Relaxed structures from a DFT study of these cases:
- an O vacancy with 2 N in place of 2 O beside it near the interface of amorphous Al2O3 on amorphous InGaZnO4
- an O vacancy near the interface of amorphous Al2O3 on amorphous InGaZnO4

They can include metastable forms and reference structures, such as a clean host or a free molecule. Learned potentials proposed many of the starting structures, and made any amorphous part.

A periodic cell (Al52Ga20In20N2O155Zn20, charge +2), relaxed in r2SCAN:
269
Lattice="11 0 0 0 11 0 0 0 25.6374" pbc="T T T"
Ga 8.262 3.661 0.334
O 7.484 9.496 0.25
O 0.257 9.871 0.253
In 2.471 3.866 0.457
Zn 3.499 0.521 0.672
O 5.651 7.188 0.687
Zn 6.942 0.306 0.765
Ga 5.722 5.277 0.965
In 9.353 9.065 0.967
O 8.905 5.256 1.112
In 3.529 7.478 1.073
O 1.362 7.672 1.146
O 5.868 3.201 1.177
In 10.898 6.096 1.153
O 3.825 5.29 1.329
O 2.959 2.137 1.63
O 9.034 2.586 1.679
Zn 10.958 2.84 1.668
O 3.288 9.874 1.74
O 0.372 0.898 1.762
Zn 1.396 9.558 1.878
O 0.893 4.455 2.15
O 8.762 10.543 2.429
O 9.542 7.542 2.464
O 6.011 0.488 2.566
Ga 5.845 2.34 2.766
O 6.246 5.453 2.808
Zn 8.335 5.824 2.886
Ga 10.329 0.213 3.085
O 4.087 7.598 3.109
Zn 4.224 4.754 3.19
Ga 2.816 2.018 3.441
Zn 8.94 2.865 3.576
O 0.338 9.62 3.597
In 4.183 9.799 3.618
O 4.425 2.912 3.798
O 0.825 6.651 3.759
Ga 10.501 7.906 3.998
O 7.085 2.792 4.055
O 9.797 4.548 4.128
Ga 0.843 4.778 4.064
In 7.349 10.693 4.061
O 1.448 2.935 4.235
In 5.862 7.06 4.178
Zn 2.602 7.11 4.294
O 2.966 0.437 4.444
O 5.978 9.174 4.428
O 9.982 1.333 4.504
O 3.005 5.23 4.572
O 7.87 6.699 4.74
Zn 1.566 10.157 5.091
O 2.94 8.79 5.199
O 8.805 9.77 5.293
Zn 0.384 2.537 5.748
Ga 6.311 2.616 5.763
O 6.935 0.829 5.856
In 8.798 4.997 5.91
O 10.457 7.691 5.876
O 0.889 4.75 6.127
O 5.201 6.711 6.167
In 2.965 4.036 6.295
In 9.609 0.365 6.416
In 8.188 8.113 6.379
O 4.558 2.445 6.486
Zn 3.233 0.95 6.66
O 0.582 10.576 6.657
N 7.216 3.953 6.836
N 9.702 6.698 6.906
In 4.038 8.24 6.934
Zn 0.673 6.389 7.027
O 1.86 2.337 7.078
O 9.971 2.508 7.075
O 4.307 10.381 7.222
Zn 5.838 5.294 7.409
O 1.834 7.755 7.659
In 6.423 10.878 7.679
O 6.88 8.797 7.764
O 4.096 4.521 8.004
Ga 0.829 9.34 7.988
O 8.473 0.391 8.141
In 8.141 2.603 8.36
Ga 4.491 2.725 8.556
O 6.159 1.877 8.662
In 0.353 3.02 8.686
O 10.201 9.152 8.817
O 4.324 8.307 9.026
O 3.496 1.16 9.079
Ga 3.981 10.252 9.16
O 6.245 5.883 9.341
O 2.087 9.811 9.316
O 9.323 3.893 9.524
O 0.037 1.192 9.602
Zn 2.343 7.694 9.646
In 6.395 8.163 9.735
O 5.788 10.376 9.797
O 1.69 3.93 9.941
Zn 1.787 0.605 10.023
Zn 8.117 5.281 10.003
In 9.475 10.945 10.01
Ga 10.03 7.955 10.253
O 4.57 3.439 10.375
Ga 4.781 5.281 10.38
O 0.55 6.97 10.384
O 8.324 7.192 10.359
O 8.148 1.505 10.529
Zn 6.216 1.234 10.561
O 3.325 6.44 10.709
Ga 2.898 3.051 11.156
O 9.777 9.42 11.408
In 1.182 5.352 11.587
O 2.226 1.445 11.67
In 9.214 2.761 11.761
O 3.415 9.353 11.806
O 5.475 5.961 12.047
Ga 4.264 7.532 11.995
O 5.945 8.505 11.993
O 5.251 1.237 12.191
O 10.915 3.734 12.225
O 8.096 4.62 12.206
Zn 7.464 6.461 12.279
Zn 4.981 10.362 12.398
O 2.838 4.305 12.468
O 10.159 1.044 12.768
Ga 0.985 1.279 13.013
Ga 9.844 9.053 13.206
O 8.327 7.86 13.349
Ga 2.309 9.124 13.309
O 0.566 8.318 13.439
Zn 4.32 4.919 13.455
O 3.262 7.358 13.495
Ga 5.947 2.058 13.644
O 7.821 2.232 13.63
O 0.576 5.661 13.625
O 5.897 3.872 13.915
Al 7.753 4.116 13.943
Ga 6.707 8.557 13.852
O 1.592 10.779 13.871
Al 0.067 4.035 14.039
O 6.224 10.289 14.066
O 1.011 2.556 14.287
Al 0.645 7.021 14.664
O 9.522 9.995 14.718
In 9.311 1.106 14.787
O 9.417 3.848 14.772
O 7.468 5.652 14.928
O 3.166 9.269 15.077
O 5.728 7.66 15.223
O 5.312 1.519 15.335
O 4.141 5.73 15.326
Al 3.658 7.543 15.322
Al 1.994 10.476 15.616
O 1.99 6.812 15.739
O 10.227 7.284 15.656
Al 6.152 10.998 15.686
O 3.071 3.448 15.804
Al 5.845 5.738 15.794
Al 1.409 2.552 16.046
O 0.655 4.3 16.036
Al 8.643 6.543 16.002
Al 2.446 5.087 16.076
O 7.793 0.39 16.198
Al 9.863 9.014 16.212
O 2.267 1.039 16.285
O 8.174 8.284 16.347
O 0.551 9.679 16.345
O 10.536 1.917 16.425
Al 4.594 2.81 16.39
Al 9.816 3.616 16.628
O 5.769 4.135 16.706
O 5.535 9.79 16.798
Al 6.514 8.254 16.935
O 8.912 5.177 17.135
O 8.082 2.842 17.225
O 6.65 6.415 17.334
O 3.958 7.692 17.297
Al 7.281 4.353 17.592
O 2.768 10.218 17.699
Al 7.887 1.193 17.767
O 2.512 5.234 17.848
O 4.311 1.988 17.911
Al 4.205 9.334 17.858
O 1.534 2.606 18.04
Al 1.041 9.622 18.048
Al 2.652 1.1 18.123
Al 2.727 6.9 18.333
O 10.145 9.116 18.41
O 10.314 3.542 18.468
O 6.481 0.564 18.645
Al 10.881 1.814 18.624
Al 1.149 4.326 18.635
O 1.372 7.99 18.57
O 9.32 0.829 18.725
O 6.726 8.516 18.714
O 0.862 0.22 18.814
O 0.113 5.773 18.863
Al 7.193 6.798 19.133
Al 9.451 5.071 19.186
Al 10.688 7.46 19.234
O 7.455 4.772 19.304
O 8.936 6.863 19.301
Al 5.119 1.551 19.46
O 4.547 9.369 19.645
Al 9.466 10.302 19.601
Al 6.374 9.992 19.787
O 3.346 0.935 19.872
O 3.44 6.751 19.949
O 1.855 4.253 20.347
O 5.938 6.407 20.346
O 0.426 1.923 20.43
O 5.978 2.83 20.462
O 7.992 10.179 20.495
Al 0.956 0.205 20.695
Al 4.828 7.782 20.74
Al 6.145 4.644 20.777
O 5.566 0.378 20.88
O 9.753 4.725 20.913
O 2.08 9.787 20.854
Al 3.76 10.525 20.935
O 0.093 7.5 20.972
O 10.445 10.329 21.033
Al 2.931 5.483 21.064
Al 1.266 3.003 21.471
O 6.183 8.795 21.474
O 4.361 4.588 21.662
Al 6.578 1.677 21.819
Al 0.025 5.801 21.782
Al 1.656 8.179 21.751
O 3.589 8.211 22.018
Al 7.581 9.628 22.126
O 8.25 2.341 22.248
O 1.785 6.276 22.154
O 7.185 4.859 22.286
Al 8.877 4.189 22.375
O 0.959 0.473 22.517
O 2.655 2.463 22.515
O 0.358 3.941 22.629
Al 10.594 10.223 22.837
O 3.86 10.948 22.762
Al 4.118 3.366 22.928
O 6.988 0.111 23.025
O 9.045 9.071 22.983
O 9.751 5.931 23.066
O 5.579 2.374 23.151
Al 2.435 0.842 23.294
O 0.756 8.851 23.268
Al 4.119 7.903 23.64
Al 6.575 5.757 23.687
O 5.015 6.439 23.676
Al 9.25 7.449 23.741
Al 5.34 10.835 23.757
Al 8.668 1.683 23.858
O 9.975 0.5 24.194
O 9.277 3.514 24.232
O 7.559 7.166 24.22
Al 0.052 3.9 24.327
O 5.315 9.126 24.257
O 4.027 3.455 24.709
O 2.808 8.043 24.793
O 2.112 0.494 24.955
Al 5.676 2.606 25.043
Al 1.015 8.369 24.999
O 6.675 4.59 25.064
O 7.486 1.932 25.194
O 0.954 5.129 25.188
O 10.247 7.628 25.211
Al 6.503 8.22 25.202
O 5.182 0.777 25.287
O 0.554 2.549 25.366
Al 0.411 0.704 25.502

A periodic cell (Al52Ga20In20N2O155Zn20, charge +2), relaxed in r2SCAN:
269
Lattice="11 0 0 0 11 0 0 0 25.6374" pbc="T T T"
O 7.546 9.498 0.247
Ga 8.314 3.723 0.343
O 0.301 9.904 0.254
In 2.544 3.901 0.52
O 5.706 7.178 0.708
Zn 6.971 0.284 0.766
Zn 3.567 0.562 0.752
Ga 5.784 5.288 1.04
In 9.401 9.111 1.028
O 8.948 5.315 1.147
In 3.58 7.505 1.105
O 5.912 3.228 1.196
In 10.946 6.141 1.216
O 1.406 7.707 1.169
O 3.891 5.295 1.424
O 3.133 2.218 1.746
O 9.098 2.642 1.651
Zn 0.008 2.88 1.668
O 3.352 9.837 1.688
O 0.419 0.953 1.752
Zn 1.46 9.621 1.873
O 0.935 4.468 2.199
O 8.769 10.63 2.45
O 5.898 0.414 2.469
O 9.596 7.603 2.52
Ga 5.879 2.256 2.701
O 6.32 5.455 2.899
Zn 8.447 5.862 2.977
Ga 10.354 0.291 3.079
O 4.171 7.591 3.127
Zn 4.36 4.814 3.323
O 0.385 9.725 3.546
Ga 2.921 2.072 3.556
Zn 8.951 2.896 3.555
In 4.249 9.835 3.583
O 0.864 6.693 3.732
O 7.201 2.305 3.996
O 4.647 2.906 3.974
Ga 10.614 8.014 4.016
Ga 0.969 4.84 4.083
In 7.322 10.877 4.114
O 9.709 4.574 4.16
In 5.977 7.163 4.237
O 2.996 0.418 4.326
Zn 2.664 7.125 4.272
O 6.05 9.233 4.348
O 1.573 2.994 4.356
O 10.091 1.408 4.514
O 3.006 5.226 4.604
O 7.955 6.755 4.852
O 2.918 8.819 5.143
Zn 1.605 10.233 5.054
O 8.7 9.976 5.443
Ga 5.913 2.548 5.601
Zn 0.266 2.727 5.731
O 6.363 0.763 5.823
O 10.549 8.059 5.84
In 8.611 4.93 5.925
O 0.791 4.883 6.063
O 5.066 6.738 6.111
In 2.786 4.144 6.439
In 9.721 0.451 6.463
In 8.52 8.145 6.548
O 4.208 2.479 6.604
N 6.91 3.861 6.636
O 0.746 10.722 6.712
Zn 0.184 6.51 6.921
In 3.876 8.223 6.92
Zn 2.883 0.962 7.021
O 9.788 2.604 7.012
O 1.589 2.502 7.232
Zn 5.719 5.321 7.28
O 4.096 10.339 7.305
N 9.282 6.237 7.481
O 1.709 7.676 7.614
In 6.286 10.803 7.631
O 6.947 8.791 7.755
Ga 0.791 9.299 7.896
O 8.349 0.46 8.059
O 4.019 4.614 8.136
In 7.915 2.621 8.206
Ga 4.376 2.715 8.566
O 6.016 1.838 8.669
In 0.13 3.085 8.742
O 10.098 9.125 8.66
O 4.224 8.239 9.027
O 3.329 1.138 9.087
Zn 8.33 5.619 9.117
O 6.205 5.939 9.167
Ga 3.848 10.174 9.225
O 1.947 9.754 9.342
O 10.89 1.186 9.55
O 9.117 3.868 9.451
Zn 2.221 7.594 9.568
In 6.32 8.141 9.653
O 5.672 10.341 9.788
In 9.316 10.946 9.915
Zn 1.616 0.571 10.011
O 1.556 3.913 10.002
Ga 4.682 5.264 10.129
Ga 9.979 7.974 10.161
O 8.28 7.191 10.294
O 4.474 3.406 10.374
O 0.458 6.955 10.373
Zn 6.098 1.214 10.545
O 8.027 1.449 10.58
O 3.213 6.379 10.676
Ga 2.812 3.031 11.158
O 9.762 9.438 11.314
O 2.127 1.417 11.644
In 1.149 5.359 11.581
In 9.066 2.774 11.74
O 3.389 9.334 11.773
O 5.435 5.894 11.859
Ga 4.224 7.483 11.905
Zn 7.492 6.321 12.001
O 5.901 8.451 11.956
O 5.192 1.196 12.216
O 10.78 3.762 12.231
O 8.1 4.568 12.379
Zn 4.994 10.301 12.386
O 2.784 4.265 12.507
O 10.119 1.105 12.781
Ga 0.95 1.229 13.027
Ga 9.796 8.961 13.094
O 8.305 7.759 13.229
Zn 4.348 4.924 13.348
Ga 2.296 9.1 13.281
O 0.548 8.276 13.388
O 3.286 7.323 13.454
Ga 5.904 2.035 13.646
O 0.558 5.614 13.61
O 7.768 2.197 13.704
Ga 6.693 8.45 13.78
O 5.857 3.856 13.937
O 1.55 10.736 13.886
Al 7.733 4.075 14.049
Al 0.023 4.005 14.056
O 6.24 10.199 14.056
O 1.016 2.547 14.264
Al 0.64 6.989 14.624
O 9.49 9.948 14.59
In 9.283 1.074 14.782
O 9.405 3.809 14.832
O 7.455 5.592 15.023
O 3.126 9.22 15.059
O 5.736 7.616 15.221
O 5.32 1.471 15.348
O 4.135 5.691 15.306
Al 3.659 7.503 15.291
O 10.209 7.241 15.598
Al 1.966 10.427 15.637
O 1.983 6.775 15.697
Al 6.173 10.942 15.663
O 3.071 3.404 15.821
Al 5.823 5.71 15.827
Al 1.407 2.524 16.044
O 0.658 4.271 16.034
Al 8.645 6.497 16.036
Al 2.453 5.054 16.058
Al 9.837 8.981 16.051
O 7.816 0.327 16.212
O 2.245 1 16.286
O 10.539 1.887 16.401
Al 4.596 2.766 16.403
O 8.192 8.253 16.353
O 0.478 9.664 16.364
Al 9.819 3.577 16.656
O 5.758 4.104 16.745
O 5.534 9.761 16.797
Al 6.523 8.232 16.937
O 8.086 2.812 17.237
O 8.936 5.153 17.186
O 3.961 7.666 17.281
O 6.654 6.397 17.366
Al 7.286 4.328 17.615
O 2.736 10.166 17.678
Al 7.907 1.156 17.777
O 2.507 5.22 17.834
O 4.306 1.937 17.919
Al 4.196 9.31 17.853
Al 2.642 1.058 18.132
O 1.537 2.58 18.051
Al 0.99 9.59 18.078
Al 2.743 6.879 18.329
O 10.328 3.514 18.49
O 1.376 7.948 18.559
O 10.194 9.101 18.57
O 6.499 0.542 18.656
Al 10.906 1.797 18.685
Al 1.175 4.298 18.65
O 6.758 8.507 18.719
O 0.886 0.208 18.845
O 9.343 0.82 18.752
O 0.131 5.74 18.937
Al 7.208 6.79 19.149
Al 9.455 5.036 19.227
O 7.475 4.742 19.329
O 8.954 6.831 19.341
Al 10.7 7.446 19.269
Al 5.128 1.526 19.473
O 4.56 9.35 19.641
Al 9.491 10.311 19.67
Al 6.395 9.977 19.798
O 3.343 0.903 19.887
O 3.468 6.738 19.941
O 1.903 4.232 20.35
O 5.958 6.392 20.357
O 0.464 1.919 20.474
O 5.99 2.809 20.476
O 8.004 10.187 20.529
Al 1.001 0.198 20.737
Al 4.852 7.771 20.746
Al 6.162 4.627 20.797
O 5.571 0.36 20.887
O 2.101 9.762 20.874
O 9.77 4.694 20.959
O 0.122 7.476 21.008
Al 3.786 10.504 20.956
Al 2.968 5.473 21.056
O 10.468 10.364 21.098
Al 1.326 2.999 21.503
O 6.207 8.782 21.474
O 4.387 4.587 21.67
Al 6.591 1.659 21.845
Al 0.052 5.763 21.829
Al 1.693 8.186 21.793
O 3.623 8.198 22.034
O 1.818 6.282 22.139
Al 7.597 9.62 22.155
O 8.266 2.337 22.277
O 7.198 4.858 22.308
Al 8.869 4.175 22.408
O 2.711 2.462 22.539
O 1.024 0.466 22.561
O 0.459 3.988 22.654
O 3.89 10.928 22.784
Al 10.627 10.24 22.89
O 6.985 0.1 23.033
Al 4.155 3.387 22.961
O 9.073 9.08 23.01
O 9.787 5.942 23.101
O 5.615 2.401 23.166
Al 2.495 0.852 23.34
O 0.784 8.847 23.293
Al 6.603 5.762 23.716
O 5.035 6.417 23.683
Al 4.156 7.888 23.662
Al 9.287 7.463 23.783
Al 5.359 10.818 23.791
Al 8.717 1.712 23.893
O 10.021 0.53 24.214
O 9.335 3.535 24.231
O 7.588 7.172 24.226
O 5.352 9.108 24.285
Al 0.116 3.946 24.351
O 4.073 3.481 24.74
O 2.839 8.02 24.802
O 2.185 0.545 25.01
Al 1.051 8.376 25.034
Al 5.725 2.618 25.056
O 6.733 4.61 25.099
O 7.525 1.95 25.209
O 1.006 5.164 25.242
O 10.279 7.654 25.25
Al 6.555 8.22 25.233
O 5.213 0.798 25.287
O 0.626 2.587 25.369
Al 0.468 0.74 25.52

A periodic cell (Al52Ga20In20N2O155Zn20, charge +2), relaxed in r2SCAN:
269
Lattice="11 0 0 0 11 0 0 0 25.6374" pbc="T T T"
O 0.272 9.91 0.247
Ga 8.299 3.726 0.299
O 7.563 9.457 0.278
In 2.563 3.929 0.492
Zn 6.902 0.228 0.689
Zn 3.511 0.573 0.67
O 5.748 7.166 0.778
Ga 5.66 5.23 1.101
O 8.962 5.305 1.092
In 10.943 6.13 1.093
In 3.548 7.485 1.085
O 1.381 7.715 1.126
In 9.422 9.081 1.064
O 5.816 3.168 1.193
O 3.815 5.38 1.279
O 9.105 2.65 1.595
O 3.335 9.847 1.576
O 3.079 2.207 1.688
Zn 0.017 2.881 1.667
O 0.389 0.95 1.76
Zn 1.468 9.632 1.844
O 0.915 4.504 2.182
O 5.853 0.259 2.435
O 9.761 7.506 2.498
O 8.825 10.542 2.543
Ga 5.802 2.119 2.637
O 6.38 5.415 2.884
Zn 8.528 5.788 2.946
Ga 10.404 0.262 3.141
O 4.24 7.746 3.076
Ga 2.874 2.046 3.491
Zn 8.863 2.833 3.479
In 4.246 9.914 3.458
O 0.472 9.714 3.553
O 1.253 6.777 3.792
O 7.185 2.092 3.862
Ga 1.413 4.923 3.939
In 6.097 7.315 3.924
Ga 10.845 7.938 3.94
O 4.637 2.674 3.988
O 2.91 0.376 4.212
In 7.368 10.909 4.161
O 9.408 4.477 4.253
Zn 5.139 4.67 4.266
O 1.64 3.046 4.37
O 10.126 1.445 4.532
O 3.26 5.146 4.62
Zn 3.058 7.099 4.558
O 5.96 9.347 4.59
O 7.958 6.901 4.718
Zn 1.668 10.139 5.117
O 3.097 8.876 5.254
O 8.758 10.072 5.516
Ga 5.739 2.404 5.638
Zn 10.988 3.044 5.573
O 10.563 8.044 5.731
O 5.095 6.804 5.824
N 6.29 4.204 5.929
O 0.789 4.915 5.877
In 8.244 5.015 5.888
O 6.597 0.849 5.965
In 2.682 3.985 6.355
In 8.541 8.179 6.416
In 9.817 0.528 6.526
O 4.1 2.352 6.637
In 4.775 8.7 6.555
Zn 0.099 6.469 6.756
O 0.812 10.665 6.784
O 9.619 2.661 7.041
Zn 2.695 0.934 7.113
O 1.378 2.466 7.118
Zn 5.425 5.451 7.233
N 9.171 6.233 7.348
O 4.274 10.592 7.285
O 6.84 8.82 7.573
O 1.417 7.53 7.718
In 6.449 10.958 7.785
O 3.833 4.572 8.024
Ga 0.812 9.247 8.021
O 8.496 0.398 8.217
Ga 4.352 2.762 8.545
O 6.129 2.07 8.644
In 8.15 2.514 8.584
O 4.348 8.313 8.729
In 0.253 3.016 8.793
O 10.137 9.159 8.834
Zn 2.691 7.275 9.034
O 3.331 1.219 9.101
O 5.943 5.97 9.052
Ga 3.908 10.184 9.116
Zn 9.255 5.695 9.222
O 2.068 9.78 9.308
In 6.343 8.048 9.54
O 10.992 1.125 9.587
O 9.4 3.813 9.623
O 5.696 10.426 9.778
O 1.645 3.929 10.002
Zn 1.72 0.496 10.124
In 9.422 10.955 10.121
O 8.2 7.193 10.229
Ga 4.74 5.273 10.285
O 10.862 6.474 10.327
Ga 9.917 8.012 10.295
O 4.508 3.428 10.363
Zn 6.064 1.32 10.558
O 8.043 1.515 10.602
O 3.253 6.463 10.616
Ga 2.848 3.049 11.187
O 9.778 9.42 11.471
In 1.074 5.312 11.601
O 2.164 1.443 11.7
In 9.117 2.798 11.845
O 3.401 9.373 11.8
O 5.455 5.938 11.915
Ga 4.223 7.552 11.902
O 5.909 8.486 11.929
Zn 7.536 6.324 11.969
O 5.193 1.235 12.228
O 10.905 3.637 12.291
O 8.131 4.579 12.404
Zn 5.014 10.331 12.38
O 2.806 4.336 12.477
O 10.088 1.022 12.768
Ga 0.917 1.254 13.027
O 8.305 7.753 13.264
Ga 9.801 8.946 13.258
Ga 2.3 9.102 13.287
Zn 4.334 4.969 13.398
O 0.562 8.256 13.409
O 3.298 7.323 13.452
O 0.518 5.616 13.638
Ga 5.907 2.061 13.668
O 7.775 2.203 13.722
Ga 6.676 8.443 13.761
O 1.537 10.739 13.863
O 5.858 3.876 13.954
O 6.252 10.201 14.046
Al 0.052 3.991 14.107
Al 7.734 4.09 14.063
O 0.98 2.495 14.331
Al 0.641 6.983 14.661
O 9.515 9.937 14.745
In 9.294 1.059 14.815
O 9.411 3.785 14.853
O 7.467 5.592 15.045
O 3.147 9.235 15.052
O 5.733 7.61 15.216
O 5.305 1.465 15.346
O 4.134 5.697 15.326
Al 3.668 7.513 15.294
Al 1.976 10.444 15.594
O 1.998 6.778 15.71
O 10.234 7.251 15.666
Al 6.165 10.938 15.653
O 3.071 3.405 15.819
Al 5.826 5.701 15.829
O 0.664 4.269 16.046
Al 8.661 6.5 16.043
Al 1.416 2.515 16.077
Al 2.46 5.054 16.07
O 7.789 0.355 16.215
Al 9.865 8.976 16.249
O 2.263 0.991 16.294
Al 4.593 2.764 16.402
O 8.188 8.227 16.388
O 0.557 9.642 16.355
O 10.534 1.875 16.48
Al 9.8 3.571 16.677
O 5.753 4.095 16.744
O 5.544 9.752 16.787
Al 6.516 8.214 16.935
O 8.928 5.156 17.202
O 8.073 2.823 17.263
O 3.958 7.672 17.286
O 6.621 6.38 17.383
Al 7.267 4.341 17.624
O 2.782 10.183 17.721
Al 7.878 1.164 17.782
O 2.505 5.218 17.844
O 4.307 1.945 17.922
Al 4.225 9.307 17.863
O 1.545 2.575 18.047
Al 2.658 1.059 18.133
Al 1.061 9.594 18.052
Al 2.739 6.88 18.328
O 10.147 9.089 18.412
O 10.328 3.517 18.495
Al 10.884 1.779 18.619
Al 1.161 4.292 18.642
O 1.369 7.954 18.567
O 6.477 0.534 18.659
O 9.318 0.803 18.736
O 6.73 8.498 18.721
O 0.867 0.19 18.816
O 0.12 5.743 18.913
Al 9.443 5.042 19.213
Al 7.193 6.785 19.155
Al 10.692 7.441 19.235
O 7.464 4.755 19.338
O 8.944 6.846 19.332
Al 5.118 1.529 19.474
Al 9.475 10.28 19.61
O 4.558 9.348 19.653
Al 6.383 9.972 19.8
O 3.338 0.911 19.889
O 3.458 6.736 19.941
O 1.88 4.228 20.34
O 0.439 1.901 20.429
O 5.948 6.393 20.373
O 5.979 2.814 20.465
O 8.003 10.159 20.506
Al 0.978 0.184 20.696
Al 6.147 4.629 20.807
Al 4.841 7.768 20.751
O 5.567 0.361 20.889
O 9.747 4.704 20.943
O 2.097 9.757 20.853
Al 3.773 10.504 20.945
Al 2.949 5.466 21.049
O 0.111 7.477 20.978
O 10.467 10.299 21.033
Al 1.293 2.977 21.469
O 6.192 8.786 21.48
O 4.369 4.582 21.666
Al 6.584 1.66 21.826
Al 0.032 5.759 21.812
Al 1.685 8.183 21.777
O 3.612 8.185 22.033
O 1.792 6.276 22.123
Al 7.591 9.613 22.14
O 8.254 2.327 22.25
O 7.177 4.846 22.324
Al 8.855 4.168 22.395
O 0.984 0.461 22.51
O 2.685 2.44 22.498
O 0.422 3.958 22.624
Al 10.604 10.226 22.847
O 3.867 10.912 22.771
Al 4.132 3.355 22.929
O 6.991 0.095 23.026
O 9.06 9.065 22.983
O 5.603 2.386 23.142
O 9.774 5.937 23.085
Al 2.455 0.834 23.297
O 0.772 8.855 23.265
Al 6.58 5.733 23.748
O 5.025 6.418 23.715
Al 4.153 7.892 23.663
Al 9.263 7.454 23.767
Al 5.349 10.801 23.76
Al 8.678 1.682 23.868
O 9.993 0.513 24.177
O 9.304 3.523 24.204
O 7.579 7.142 24.233
Al 0.094 3.902 24.322
O 5.369 9.099 24.288
O 4.044 3.438 24.699
O 2.825 8.05 24.775
O 2.123 0.532 24.959
Al 5.704 2.618 25.036
Al 1.045 8.403 25.009
O 6.681 4.565 25.124
O 7.499 1.928 25.196
O 0.999 5.127 25.182
O 10.268 7.665 25.215
O 5.193 0.783 25.254
Al 6.553 8.184 25.255
O 0.575 2.566 25.365
Al 0.42 0.734 25.509
